Relaxed structures from a DFT study of the D022 Al3Ti(112) / 7.3 O atoms per nm² / D022 Al3Ti(112) junction

They can include metastable forms and reference structures, such as a clean host or a free molecule. Learned potentials proposed many of the starting structures, and made any amorphous part.

The stack (Al90O6Ti30), relaxed in r2SCAN under constraints:
126
Lattice="7.4091 0 0 -2.9722 11.0895 0 0 0 34" pbc="T T F"
Ti 3.45 0.272 6.5
Al 0.732 1.196 6.5
Al 5.424 2.12 6.5
Al 2.707 3.045 6.5
Ti -0.011 3.969 6.5
Al 4.681 4.893 6.5
Al 1.964 5.817 6.5
Al -0.754 6.741 6.5
Ti 3.938 7.665 6.5
Al 1.221 8.589 6.5
Al -1.497 9.513 6.5
Al 3.195 10.438 6.5
Al 5.18 0.403 8.786
Al 2.463 1.327 8.786
Al -0.255 2.251 8.786
Ti 4.437 3.175 8.786
Al 1.72 4.099 8.786
Al -0.998 5.023 8.786
Al 3.694 5.947 8.786
Ti 0.976 6.871 8.786
Al -1.741 7.796 8.786
Al 2.951 8.72 8.786
Al 0.233 9.644 8.786
Ti -2.484 10.568 8.786
Al 6.908 0.53 11.06
Al 4.19 1.458 11.056
Ti 1.474 2.378 11.089
Al 6.169 3.31 11.076
Al 3.451 4.227 11.074
Al 0.731 5.146 11.073
Ti 5.424 6.072 11.103
Al 2.715 6.998 11.086
Al -0.006 7.914 11.078
Al 4.681 8.836 11.078
Ti 1.972 9.76 11.082
Al -0.754 10.692 11.064
Al 1.219 0.677 13.333
Ti 5.931 1.612 13.333
Al 3.666 9.885 13.344
Al 0.966 10.872 13.289
Al 3.202 2.517 13.352
Al 0.484 3.448 13.371
Al 5.177 4.368 13.374
Ti 2.476 5.26 13.37
Al -0.256 6.186 13.362
Al 4.429 7.127 13.406
Al 1.721 8.022 13.39
Ti -0.991 8.961 13.353
Al 5.675 0.023 15.521
Al 0.679 9.268 15.506
Al -2.073 10.142 15.505
Ti 2.948 0.817 15.604
Al 4.901 2.711 15.594
Al 1.495 6.201 15.631
Al -1.24 7.197 15.64
Al 0.241 1.767 15.667
Al 2.226 3.551 15.686
Ti -0.491 4.459 15.717
Al 4.215 5.392 15.727
Ti 3.391 8.157 15.802
O 1.544 8.657 16.973
O 3.962 9.116 17.679
Al 4.697 1.05 17.778
Al -0.412 10.43 17.799
Ti 0.52 7.13 17.94
Ti 0.016 0.029 17.964
Al 1.906 1.901 17.987
Al 6.653 2.686 18.1
Ti 3.95 3.565 18.059
Al 1.206 4.485 18.08
Al 5.926 5.336 18.095
Al 3.191 6.096 18.123
Al 5.161 7.861 18.123
O -0.726 8.784 18.439
Al 2.344 9.355 18.388
O 1.147 10.664 18.683
O 1.412 8.404 19.635
O 3.332 10.315 19.689
Al -0.489 8.377 20.299
Al 6.43 1.026 20.413
Ti 0.97 2.782 20.431
Al 5.681 3.733 20.434
Al 0.24 5.503 20.447
Ti 4.926 6.464 20.438
Al 3.708 1.936 20.465
Al 2.984 4.554 20.456
Al 1.769 0.146 20.555
Al 2.368 7.187 20.594
Al 4.306 9.099 20.723
Ti 1.44 10.322 20.758
Ti 5.435 1.97 22.73
Ti -1.397 9.412 22.705
Al 0.726 1.078 22.794
Al 2.713 2.929 22.784
Al -0.006 3.83 22.773
Al 4.695 4.753 22.776
Ti 1.962 5.675 22.758
Al -0.707 6.616 22.763
Al 3.437 0.215 22.896
Al 4.006 7.488 22.865
Al 1.285 8.435 22.857
Al 3.234 10.289 22.891
Al 5.205 0.272 25.097
Ti 2.488 1.196 25.097
Al -0.23 2.12 25.097
Al 4.462 3.044 25.097
Al 1.745 3.968 25.097
Ti -0.973 4.892 25.097
Al 3.719 5.817 25.097
Al 1.001 6.741 25.097
Al -1.716 7.665 25.097
Ti 2.976 8.589 25.097
Al 0.258 9.513 25.097
Al -2.459 10.437 25.097
Ti 6.935 0.402 27.383
Al 4.218 1.326 27.383
Al 1.5 2.25 27.383
Al 6.192 3.175 27.383
Ti 3.475 4.099 27.383
Al 0.757 5.023 27.383
Al 5.449 5.947 27.383
Al 2.732 6.871 27.383
Ti 0.014 7.795 27.383
Al 4.706 8.719 27.383
Al 1.989 9.643 27.383
Al -0.729 10.568 27.383

The stack (Al90O6Ti30), relaxed in r2SCAN under constraints:
126
Lattice="7.4091 0 0 -2.9722 11.0895 0 0 0 34" pbc="T T F"
Ti 3.45 0.272 6.5
Al 0.732 1.196 6.5
Al 5.424 2.12 6.5
Al 2.707 3.045 6.5
Ti -0.011 3.969 6.5
Al 4.681 4.893 6.5
Al 1.964 5.817 6.5
Al -0.754 6.741 6.5
Ti 3.938 7.665 6.5
Al 1.221 8.589 6.5
Al -1.497 9.513 6.5
Al 3.195 10.438 6.5
Al 5.18 0.403 8.786
Al 2.463 1.327 8.786
Al -0.255 2.251 8.786
Ti 4.437 3.175 8.786
Al 1.72 4.099 8.786
Al -0.998 5.023 8.786
Al 3.694 5.947 8.786
Ti 0.976 6.871 8.786
Al -1.741 7.796 8.786
Al 2.951 8.72 8.786
Al 0.233 9.644 8.786
Ti -2.484 10.568 8.786
Al 6.869 0.537 11.042
Al -0.76 10.695 11.019
Al 4.177 1.451 11.082
Ti 1.488 2.381 11.079
Al 6.159 3.318 11.073
Al 3.445 4.255 11.068
Al 0.736 5.171 11.071
Ti 5.427 6.093 11.116
Al 2.716 7.018 11.095
Al -0.004 7.914 11.071
Al 4.68 8.852 11.074
Ti 1.941 9.77 11.118
Al 1.11 0.781 13.192
Al 3.19 2.612 13.315
Al 0.466 3.544 13.31
Ti -1.009 8.911 13.342
Al 3.706 9.872 13.343
Ti 5.911 1.553 13.409
Al 5.185 4.424 13.357
Ti 2.482 5.34 13.389
Al -0.233 6.219 13.407
Al 4.434 7.155 13.419
Al 1.72 8.067 13.421
Al 1.005 10.761 13.434
O -0.794 10.832 14.32
Al 0.185 1.979 15.476
Al 4.905 2.873 15.506
Al 2.22 3.677 15.591
Al 2.771 10.941 15.62
Ti 3.057 1.019 15.688
Ti -0.482 4.488 15.749
Al 4.22 5.478 15.742
Al 1.535 6.272 15.777
Al -1.199 7.213 15.752
Ti 3.557 8.254 15.81
Al 0.913 8.864 15.841
Al -1.833 10.034 15.816
O 1.048 0.769 16.543
O -0.131 10.154 16.576
O 5.906 0.786 17.317
O 3.369 1.372 17.614
Al 6.479 2.577 18.011
Ti 3.812 3.411 18.022
Al 1.149 4.285 18.081
Al 5.811 5.244 18.126
Al 1.679 1.483 18.238
Al 3.105 6.1 18.168
Ti 0.389 6.998 18.158
Al 5.106 7.878 18.172
Ti 4.156 10.62 18.245
Al 2.433 8.704 18.3
Al -0.133 9.559 18.301
Al 4.62 0.565 18.602
O -1.367 10.789 18.758
Al 5.545 3.428 20.411
Al 2.847 4.375 20.439
Al 0.113 5.286 20.444
Ti 0.837 2.6 20.485
Ti 4.817 6.203 20.47
Al 2.113 7.115 20.515
Al -0.566 8.014 20.546
Ti 1.424 9.944 20.541
Al 6.399 0.674 20.636
Al 4.082 8.943 20.555
Al -1.312 10.899 20.607
Al 3.551 1.673 20.693
Al 0.636 0.851 22.844
Ti 5.321 1.776 22.817
Al -0.132 3.625 22.786
Al 4.569 4.523 22.767
Ti 1.855 5.446 22.765
Al -0.854 6.369 22.794
Al 3.849 7.279 22.806
Al 1.126 8.205 22.816
Ti -1.587 9.154 22.771
Al 3.11 10.067 22.829
Al 2.584 2.716 22.852
Al 0.41 10.983 22.856
Al 5.075 0.042 25.099
Ti 2.357 0.966 25.099
Al -0.36 1.891 25.099
Al 4.332 2.815 25.099
Al 1.614 3.739 25.099
Ti -1.103 4.663 25.099
Al 3.589 5.587 25.099
Al 0.871 6.511 25.099
Al -1.846 7.435 25.099
Ti 2.846 8.359 25.099
Al 0.128 9.284 25.099
Al -2.589 10.208 25.099
Ti 6.805 0.173 27.386
Al 4.088 1.097 27.386
Al 1.37 2.021 27.386
Al 6.062 2.945 27.386
Ti 3.345 3.869 27.386
Al 0.627 4.793 27.386
Al 5.319 5.718 27.386
Al 2.602 6.642 27.386
Ti -0.116 7.566 27.386
Al 4.576 8.49 27.386
Al 1.858 9.414 27.386
Al -0.859 10.338 27.386

The stack (Al90O6Ti30), relaxed in r2SCAN under constraints:
126
Lattice="7.4091 0 0 -2.9722 11.0895 0 0 0 34" pbc="T T F"
Ti 3.45 0.272 6.5
Al 0.732 1.196 6.5
Al 5.424 2.12 6.5
Al 2.707 3.045 6.5
Ti -0.011 3.969 6.5
Al 4.681 4.893 6.5
Al 1.964 5.817 6.5
Al -0.754 6.741 6.5
Ti 3.938 7.665 6.5
Al 1.221 8.589 6.5
Al -1.497 9.513 6.5
Al 3.195 10.438 6.5
Al 5.18 0.403 8.786
Al 2.463 1.327 8.786
Al -0.255 2.251 8.786
Ti 4.437 3.175 8.786
Al 1.72 4.099 8.786
Al -0.998 5.023 8.786
Al 3.694 5.947 8.786
Ti 0.976 6.871 8.786
Al -1.741 7.796 8.786
Al 2.951 8.72 8.786
Al 0.233 9.644 8.786
Ti -2.484 10.568 8.786
Al 6.899 0.548 11.051
Al 4.181 1.472 11.058
Ti 1.466 2.392 11.099
Al 6.164 3.324 11.097
Al 3.446 4.236 11.107
Al 0.729 5.153 11.095
Ti 5.431 6.071 11.101
Al 2.717 6.99 11.063
Al -0.009 7.917 11.08
Al 4.69 8.833 11.05
Ti 1.96 9.769 11.06
Al -0.763 10.703 11.054
Al 3.671 9.898 13.246
Al 1.223 0.703 13.321
Ti 5.925 1.626 13.345
Al 4.412 7.129 13.342
Al 1.725 8.034 13.299
Al 0.946 10.881 13.28
Al 3.204 2.537 13.369
Al 0.477 3.464 13.41
Al 5.17 4.388 13.45
Al -0.227 6.192 13.414
Ti -0.993 8.959 13.391
Ti 2.456 5.293 13.464
Al -2.159 10.189 15.438
Al 2.738 11.05 15.418
Al 0.755 9.212 15.463
Ti 2.92 0.793 15.585
Al -1.335 7.213 15.587
Ti 3.39 8.229 15.608
Al 0.219 1.744 15.702
Al 4.881 2.588 15.693
Al 2.203 3.478 15.748
Ti -0.536 4.427 15.777
Al 4.163 5.375 15.829
Al 1.504 6.176 15.879
O 1.421 7.94 16.662
O 0.438 10.308 16.941
O -1.164 7.952 17.277
O 3.716 8.613 17.599
Al 4.444 0.546 17.848
Al -0.861 9.659 17.968
Ti 4.167 10.693 17.958
Al 1.73 1.431 18.122
Ti 3.756 3.113 18.143
Al 1.02 4.047 18.143
Al 6.46 2.261 18.155
Al 5.745 4.861 18.229
Ti 0.213 6.686 18.195
Al 2.958 5.688 18.299
Al 4.857 7.456 18.33
Al 2.085 8.498 18.341
O 2.234 10.259 18.728
O 0.291 8.712 19.06
Al 3.549 1.454 20.449
Ti 0.817 2.389 20.499
Al 5.552 3.284 20.499
Al 2.861 4.148 20.531
Al 0.142 5.136 20.519
Ti 4.835 6.066 20.504
Al -1.412 10.778 20.493
Al 6.374 0.488 20.56
Al 2.195 6.958 20.556
Al -0.533 7.848 20.587
Ti 1.351 9.824 20.622
Al 4.183 8.822 20.661
Al 0.627 0.672 22.825
Ti 5.313 1.584 22.77
Al 2.603 2.508 22.801
Al -0.11 3.428 22.816
Al 4.581 4.343 22.811
Ti 1.878 5.277 22.798
Al -0.83 6.184 22.84
Al 1.132 8.04 22.823
Ti -1.56 8.989 22.81
Al 3.109 9.912 22.842
Al 0.369 10.853 22.848
Al 3.886 7.109 22.852
Ti 2.369 0.791 25.11
Al -0.348 1.715 25.11
Al 4.344 2.639 25.11
Al 1.626 3.563 25.11
Ti -1.091 4.487 25.11
Al 3.601 5.411 25.11
Al 0.883 6.336 25.11
Al -1.834 7.26 25.11
Ti 2.858 8.184 25.11
Al 0.14 9.108 25.11
Al -2.577 10.032 25.11
Al 2.115 10.956 25.11
Al 4.1 0.921 27.397
Al 1.382 1.845 27.397
Al 6.074 2.769 27.397
Ti 3.357 3.694 27.397
Al 0.639 4.618 27.397
Al 5.331 5.542 27.397
Al 2.614 6.466 27.397
Ti -0.104 7.39 27.397
Al 4.588 8.314 27.397
Al 1.871 9.238 27.397
Al -0.847 10.162 27.397
Ti 3.845 11.087 27.397

The stack (Al90O6Ti30), relaxed in r2SCAN under constraints:
126
Lattice="7.4091 0 0 -2.9722 11.0895 0 0 0 34" pbc="T T F"
Ti 3.45 0.272 6.5
Al 0.732 1.196 6.5
Al 5.424 2.12 6.5
Al 2.707 3.045 6.5
Ti -0.011 3.969 6.5
Al 4.681 4.893 6.5
Al 1.964 5.817 6.5
Al -0.754 6.741 6.5
Ti 3.938 7.665 6.5
Al 1.221 8.589 6.5
Al -1.497 9.513 6.5
Al 3.195 10.438 6.5
Al 5.18 0.403 8.786
Al 2.463 1.327 8.786
Al -0.255 2.251 8.786
Ti 4.437 3.175 8.786
Al 1.72 4.099 8.786
Al -0.998 5.023 8.786
Al 3.694 5.947 8.786
Ti 0.976 6.871 8.786
Al -1.741 7.796 8.786
Al 2.951 8.72 8.786
Al 0.233 9.644 8.786
Ti -2.484 10.568 8.786
Al 6.897 0.552 11.059
Al 4.186 1.48 11.064
Ti 1.47 2.392 11.11
Al 6.171 3.323 11.104
Al 3.449 4.234 11.103
Al 0.734 5.149 11.098
Ti 5.436 6.067 11.092
Al 2.723 6.99 11.051
Al -0.006 7.917 11.067
Al 4.682 8.843 11.057
Ti 1.963 9.775 11.056
Al -0.766 10.704 11.052
Al 1.209 0.711 13.324
Al 4.438 7.106 13.323
Al 1.73 8.029 13.267
Al 3.63 9.916 13.281
Al 0.931 10.909 13.254
Ti 5.917 1.618 13.376
Al 3.2 2.535 13.402
Al 0.477 3.471 13.424
Al 5.18 4.38 13.446
Ti 2.468 5.295 13.448
Al -0.228 6.2 13.41
Ti -1.006 8.947 13.356
Al 0.747 9.266 15.366
Al -2.137 10.204 15.394
Ti 3.483 8.189 15.549
Al -1.271 7.257 15.645
Al 2.678 11.05 15.577
Ti 2.92 0.751 15.651
Al 0.204 1.754 15.706
Al 4.892 2.645 15.708
Al 2.207 3.505 15.762
Ti -0.495 4.507 15.795
Al 4.183 5.418 15.816
Al 1.534 6.268 15.802
O 1.544 8.109 16.596
O -0.909 8.191 17.351
O 3.987 8.723 17.504
Al -0.618 10.021 17.679
Al 4.533 0.645 17.894
Ti 4.337 10.865 17.919
Al 1.824 1.603 18.052
Al 6.507 2.415 18.137
Ti 3.811 3.313 18.143
Al 2.345 8.993 18.06
Al 1.11 4.226 18.151
Al 5.796 5.059 18.222
Ti 0.314 6.865 18.203
Al 3.147 5.931 18.287
Al 5.14 7.788 18.493
O 0.944 9.959 18.564
O 2.098 7.408 18.895
O 3.147 9.914 19.602
Al 6.243 0.663 20.358
Al 3.54 1.554 20.476
Ti 0.813 2.434 20.464
Al 5.52 3.395 20.491
Al 2.817 4.277 20.524
Al 0.102 5.175 20.533
Ti 4.814 6.169 20.529
Al -1.364 10.784 20.453
Ti 1.276 9.917 20.635
Al 2.111 7.027 20.709
Al -0.579 7.948 20.685
Al 4.15 8.831 20.76
Ti 5.269 1.622 22.745
Al 0.564 0.722 22.779
Al 2.548 2.575 22.809
Al -0.163 3.471 22.815
Al 4.525 4.402 22.828
Ti 1.804 5.328 22.821
Al -0.89 6.259 22.853
Al 3.823 7.154 22.91
Al 1.083 8.135 22.881
Ti -1.648 9.081 22.851
Al 3.043 9.981 22.914
Al 0.29 10.937 22.865
Ti 2.307 0.859 25.131
Al -0.411 1.783 25.131
Al 4.281 2.707 25.131
Al 1.564 3.631 25.131
Ti -1.154 4.555 25.131
Al 3.538 5.48 25.131
Al 0.821 6.404 25.131
Al -1.897 7.328 25.131
Ti 2.795 8.252 25.131
Al 0.078 9.176 25.131
Al -2.64 10.1 25.131
Al 2.052 11.024 25.131
Ti 6.754 0.065 27.417
Al 4.037 0.989 27.417
Al 1.319 1.913 27.417
Al 6.011 2.838 27.417
Ti 3.294 3.762 27.417
Al 0.576 4.686 27.417
Al 5.268 5.61 27.417
Al 2.551 6.534 27.417
Ti -0.167 7.458 27.417
Al 4.525 8.382 27.417
Al 1.808 9.306 27.417
Al -0.91 10.231 27.417

The stack (Al87O6Ti29), relaxed in r2SCAN under constraints:
122
Lattice="7.4091 0 0 -2.9722 11.0895 0 0 0 34" pbc="T T F"
Ti 3.45 0.272 6.5
Al 0.732 1.196 6.5
Al 5.424 2.12 6.5
Al 2.707 3.045 6.5
Ti -0.011 3.969 6.5
Al 4.681 4.893 6.5
Al 1.964 5.817 6.5
Al -0.754 6.741 6.5
Ti 3.938 7.665 6.5
Al 1.221 8.589 6.5
Al -1.497 9.513 6.5
Al 3.195 10.438 6.5
Al 5.18 0.403 8.786
Al 2.463 1.327 8.786
Al -0.255 2.251 8.786
Ti 4.437 3.175 8.786
Al 1.72 4.099 8.786
Al -0.998 5.023 8.786
Al 3.694 5.947 8.786
Ti 0.976 6.871 8.786
Al -1.741 7.796 8.786
Al 2.951 8.72 8.786
Al 0.233 9.644 8.786
Ti -2.484 10.568 8.786
Al 6.904 0.538 11.076
Al 4.187 1.468 11.066
Ti 1.471 2.388 11.099
Al 6.169 3.321 11.093
Al 3.451 4.241 11.098
Al 0.732 5.157 11.085
Ti 5.434 6.082 11.104
Al 2.717 7 11.072
Al -0.004 7.917 11.062
Al 4.689 8.834 11.051
Ti 1.954 9.764 11.062
Al -0.762 10.707 11.062
Ti -0.975 8.983 13.317
Al 3.654 9.868 13.263
Al 0.936 10.852 13.278
Al 1.213 0.639 13.392
Ti 5.926 1.553 13.397
Al 3.2 2.545 13.357
Al 0.471 3.484 13.373
Al 5.184 4.391 13.411
Ti 2.476 5.327 13.428
Al -0.231 6.234 13.399
Al 4.448 7.175 13.377
Al 1.721 8.049 13.356
Ti 2.99 0.86 15.565
Al 0.251 1.899 15.567
Al 0.671 9.053 15.583
Al 3.031 10.982 15.588
Al 4.963 2.652 15.66
Al 2.234 3.569 15.709
Ti -0.497 4.521 15.732
Al -1.323 7.129 15.681
Ti 3.415 8.122 15.673
Al 4.18 5.369 15.755
Al 1.481 6.296 15.792
O 1.455 10.567 16.384
O 4.034 9.732 16.542
O -0.741 8.512 16.812
O 2.203 0.033 17.386
Al -1.879 9.739 17.452
Al 1.711 1.75 17.874
Al 6.571 2.577 17.974
Ti 3.898 3.414 17.996
Al 1.197 4.483 18.04
Al 5.876 5.381 18.085
Al 3.255 6.304 18.118
Al 1.025 11.088 18.084
Ti 0.546 7.429 18.175
O 1.009 9.323 18.544
O -2.245 9.72 19.147
Al 6.201 0.607 20.201
Al 3.543 1.493 20.281
Ti 0.838 2.473 20.333
Al 5.527 3.356 20.337
Al 2.849 4.27 20.344
Al 4.13 8.785 20.341
Al 0.12 5.141 20.418
Ti 1.311 9.694 20.372
Al -1.393 10.79 20.405
Ti 4.805 6.089 20.455
Al 2.157 6.978 20.481
Al -0.52 7.719 20.65
Al 0.572 0.693 22.642
Ti 5.287 1.609 22.627
Al 2.584 2.514 22.633
Al 3.112 9.942 22.615
Al -0.127 3.426 22.673
Al 4.552 4.351 22.676
Ti 1.856 5.293 22.662
Al -0.869 6.175 22.745
Al 3.85 7.139 22.719
Ti -1.599 9.012 22.677
Al 0.371 10.851 22.688
Al 1.144 8.066 22.75
Ti 2.349 0.811 24.968
Al -0.369 1.735 24.968
Al 4.323 2.659 24.968
Al 1.606 3.583 24.968
Ti -1.112 4.507 24.968
Al 3.58 5.431 24.968
Al 0.863 6.356 24.968
Al -1.855 7.28 24.968
Ti 2.837 8.204 24.968
Al 0.12 9.128 24.968
Al -2.598 10.052 24.968
Al 2.094 10.976 24.968
Ti 6.796 0.017 27.254
Al 4.079 0.941 27.254
Al 1.362 1.865 27.254
Al 6.053 2.789 27.254
Ti 3.336 3.714 27.254
Al 0.619 4.638 27.254
Al 5.31 5.562 27.254
Al 2.593 6.486 27.254
Ti -0.124 7.41 27.254
Al 4.567 8.334 27.254
Al 1.85 9.258 27.254
Al -0.867 10.182 27.254

The stack (Al90O6Ti30), relaxed in r2SCAN under constraints:
126
Lattice="7.4091 0 0 -2.9722 11.0895 0 0 0 34" pbc="T T F"
Ti 3.45 0.272 6.5
Al 0.732 1.196 6.5
Al 5.424 2.12 6.5
Al 2.707 3.045 6.5
Ti -0.011 3.969 6.5
Al 4.681 4.893 6.5
Al 1.964 5.817 6.5
Al -0.754 6.741 6.5
Ti 3.938 7.665 6.5
Al 1.221 8.589 6.5
Al -1.497 9.513 6.5
Al 3.195 10.438 6.5
Al 5.18 0.403 8.786
Al 2.463 1.327 8.786
Al -0.255 2.251 8.786
Ti 4.437 3.175 8.786
Al 1.72 4.099 8.786
Al -0.998 5.023 8.786
Al 3.694 5.947 8.786
Ti 0.976 6.871 8.786
Al -1.741 7.796 8.786
Al 2.951 8.72 8.786
Al 0.233 9.644 8.786
Ti -2.484 10.568 8.786
Al 6.931 0.507 11.047
Al 4.194 1.444 11.039
Al 6.174 3.294 11.049
Al 3.416 4.253 11.044
Ti 1.468 2.37 11.077
Al 0.721 5.153 11.081
Ti 5.424 6.076 11.128
Al 2.696 7.021 11.081
Al -0.018 7.947 11.086
Al 4.681 8.854 11.083
Ti 1.966 9.789 11.118
Al -0.743 10.698 11.098
Al 3.217 2.51 13.23
Ti 5.945 1.495 13.256
Al 0.434 3.403 13.34
Al 5.154 4.352 13.276
Al 4.399 7.227 13.346
Al 1.239 0.675 13.397
Ti 2.416 5.292 13.38
Al -0.219 6.302 13.352
Al 1.714 8.139 13.384
Ti -0.994 9.04 13.42
Al 3.701 9.928 13.414
Al 0.951 10.874 13.441
O 5.325 4.5 15.139
Al 5.204 2.676 15.394
Al 2.182 3.599 15.474
Al 4.059 5.684 15.645
Al 1.51 6.608 15.612
Al 0.301 1.67 15.713
Al -1.247 7.462 15.677
Ti 3.481 8.274 15.737
Ti -0.206 4.736 15.797
Al 0.731 9.202 15.765
Al -2.026 10.088 15.773
Al 2.685 10.96 15.77
Ti 2.942 0.832 15.89
O 3.64 2.78 16.25
O 6.564 2.85 16.596
O 4.091 5.064 17.356
O -0.394 5.134 17.703
Ti 0.304 7.082 18.063
Ti 3.452 3.178 18.156
Al 2.945 6.244 18.239
Al 4.998 8.044 18.183
Al 2.301 8.915 18.18
Al -0.456 9.801 18.187
Ti 4.202 10.73 18.215
Al 4.494 0.452 18.276
Al 1.736 1.306 18.341
Al 6.596 2.229 18.307
Al 1.064 4.315 18.478
Al 5.451 5.238 18.559
O 5.33 3.413 18.813
Al -0.677 8.129 20.512
Al 3.982 9.075 20.539
Ti 1.268 9.963 20.533
Al 6.257 0.687 20.607
Al 3.466 1.612 20.6
Ti 0.831 2.621 20.573
Al 2.812 4.511 20.613
Al 2.007 7.239 20.556
Al -1.44 10.864 20.569
Al 5.502 3.561 20.676
Al 0.029 5.404 20.723
Ti 4.71 6.419 20.696
Ti 5.232 1.838 22.824
Ti -1.691 9.215 22.835
Al 0.55 0.893 22.872
Al 2.526 2.761 22.872
Al -0.169 3.661 22.909
Al 4.482 4.62 22.904
Ti 1.779 5.544 22.875
Al -0.947 6.47 22.914
Al 3.725 7.407 22.906
Al 1.018 8.306 22.855
Al 3.003 10.149 22.87
Al 0.292 11.056 22.866
Al 4.988 0.118 25.166
Ti 2.27 1.042 25.166
Al -0.447 1.967 25.166
Al 4.245 2.891 25.166
Al 1.527 3.815 25.166
Ti -1.19 4.739 25.166
Al 3.502 5.663 25.166
Al 0.784 6.587 25.166
Al -1.933 7.511 25.166
Ti 2.759 8.435 25.166
Al 0.041 9.36 25.166
Al -2.676 10.284 25.166
Ti 6.718 0.249 27.453
Al 4.001 1.173 27.453
Al 1.283 2.097 27.453
Al 5.975 3.021 27.453
Ti 3.258 3.945 27.453
Al 0.54 4.869 27.453
Al 5.232 5.793 27.453
Al 2.515 6.718 27.453
Ti -0.203 7.642 27.453
Al 4.489 8.566 27.453
Al 1.772 9.49 27.453
Al -0.946 10.414 27.453

The stack (Al90O6Ti30, net moment 6.1 μB), relaxed in r2SCAN under constraints:
126
Lattice="7.4091 0 0 -2.9722 11.0895 0 0 0 34" pbc="T T F"
Ti 3.45 0.272 6.5
Al 0.732 1.196 6.5
Al 5.424 2.12 6.5
Al 2.707 3.045 6.5
Ti -0.011 3.969 6.5
Al 4.681 4.893 6.5
Al 1.964 5.817 6.5
Al -0.754 6.741 6.5
Ti 3.938 7.665 6.5
Al 1.221 8.589 6.5
Al -1.497 9.513 6.5
Al 3.195 10.438 6.5
Al 5.18 0.403 8.786
Al 2.463 1.327 8.786
Al -0.255 2.251 8.786
Ti 4.437 3.175 8.786
Al 1.72 4.099 8.786
Al -0.998 5.023 8.786
Al 3.694 5.947 8.786
Ti 0.976 6.871 8.786
Al -1.741 7.796 8.786
Al 2.951 8.72 8.786
Al 0.233 9.644 8.786
Ti -2.484 10.568 8.786
Al 6.899 0.548 11.066
Al 4.184 1.474 11.069
Ti 1.472 2.388 11.111
Al 6.177 3.31 11.089
Al 3.45 4.228 11.083
Al 0.733 5.144 11.083
Ti 5.426 6.071 11.092
Al 2.714 6.996 11.058
Al -0.011 7.92 11.069
Al 4.675 8.841 11.062
Ti 1.958 9.778 11.066
Al -0.767 10.702 11.062
Al 1.211 0.709 13.349
Al 1.718 8.035 13.302
Al 3.64 9.932 13.293
Al 0.926 10.921 13.287
Ti 5.925 1.617 13.383
Al 3.206 2.53 13.407
Al 0.477 3.457 13.425
Al 5.19 4.357 13.379
Ti 2.45 5.261 13.376
Al -0.229 6.19 13.362
Al 4.414 7.101 13.361
Ti -1.013 8.958 13.357
Al 0.7 9.305 15.416
Al -2.112 10.215 15.459
Al -1.264 7.258 15.572
Ti 3.425 8.297 15.59
Al 2.669 11.063 15.577
Ti 2.933 0.745 15.745
Al 0.223 1.761 15.741
Al 4.246 5.293 15.668
Al 4.915 2.608 15.751
Al 2.214 3.497 15.756
Ti -0.495 4.527 15.8
Al 1.517 6.321 15.755
O 3.209 6.474 16.589
O 1.405 8.164 16.656
O -1.135 8.136 17.231
O 3.781 8.778 17.552
Al -0.608 9.996 17.816
Al 4.575 0.65 18.077
Al 1.843 1.567 18.14
Al 6.536 2.443 18.147
Ti 0.193 6.931 18.15
Ti 4.236 10.813 18.06
Ti 3.812 3.339 18.163
Al 1.118 4.219 18.151
Al 2.134 8.914 18.231
Al 5.831 5.05 18.251
Al 3.238 5.894 18.308
Al 5.015 7.938 18.515
O 2.052 7.161 18.845
O 0.394 8.943 19
Al 3.604 1.651 20.446
Al 6.342 0.779 20.46
Ti 0.886 2.593 20.481
Al 5.599 3.49 20.502
Al 0.161 5.315 20.542
Ti 4.941 6.307 20.52
Al -1.37 10.977 20.453
Al 2.934 4.361 20.567
Al -0.49 8.134 20.59
Ti 1.407 10.097 20.574
Al 2.291 7.209 20.668
Al 4.11 9.152 20.654
Al 0.655 0.905 22.785
Ti 5.351 1.813 22.769
Al 2.642 2.737 22.803
Al -0.066 3.652 22.809
Al 4.63 4.569 22.817
Ti 1.915 5.516 22.782
Al -0.789 6.429 22.833
Al 1.164 8.301 22.811
Ti -1.538 9.236 22.792
Al 0.4 11.088 22.818
Al 3.946 7.343 22.863
Al 3.129 10.166 22.854
Al 5.121 0.106 25.1
Ti 2.404 1.03 25.1
Al -0.314 1.954 25.1
Al 4.378 2.878 25.1
Al 1.661 3.802 25.1
Ti -1.057 4.726 25.1
Al 3.635 5.65 25.1
Al 0.918 6.575 25.1
Al -1.8 7.499 25.1
Ti 2.892 8.423 25.1
Al 0.175 9.347 25.1
Al -2.543 10.271 25.1
Ti 6.851 0.236 27.386
Al 4.134 1.16 27.386
Al 1.417 2.084 27.386
Al 6.108 3.008 27.386
Ti 3.391 3.933 27.386
Al 0.674 4.857 27.386
Al 5.365 5.781 27.386
Al 2.648 6.705 27.386
Ti -0.069 7.629 27.386
Al 4.622 8.553 27.386
Al 1.905 9.477 27.386
Al -0.812 10.401 27.386
